Relaxed surfaces of CoFe3As4Li4 (P-42m)

Miller indices refer to the conventional cell with roughly a = 5.4 Å, c = 6.3 Å. A slab's termination, or an adsorbate's site, needn't be the most stable one. Unless it was free, the lattice is the bulk crystal's, which may come from another functional.

A (001) slab (8 As, 2 Co, 6 Fe and 8 Li atoms, net moment 2 μB), relaxed in r2SCAN:
24
Lattice="5.3268 0 0 0 5.4903 0 0 0 24.7485" pbc="T T F"
Li 1.319 1.368 7.156
Li 4.008 4.122 7.156
As 3.991 1.361 7.689
As 1.336 4.13 7.689
Co 0 0 9.183
Fe 2.663 0 9.225
Fe 0 2.745 9.208
Fe 2.663 2.745 9.213
As 1.327 1.369 10.712
As 3.999 4.121 10.712
Li 4.013 1.337 11.368
Li 1.314 4.153 11.368
Li 1.314 1.337 13.38
Li 4.013 4.153 13.38
As 3.999 1.369 14.037
As 1.327 4.121 14.037
Fe 2.663 0 15.523
Fe 0 2.745 15.541
Fe 2.663 2.745 15.535
Co 0 0 15.566
As 1.336 1.361 17.06
As 3.991 4.13 17.06
Li 4.008 1.368 17.593
Li 1.319 4.122 17.593
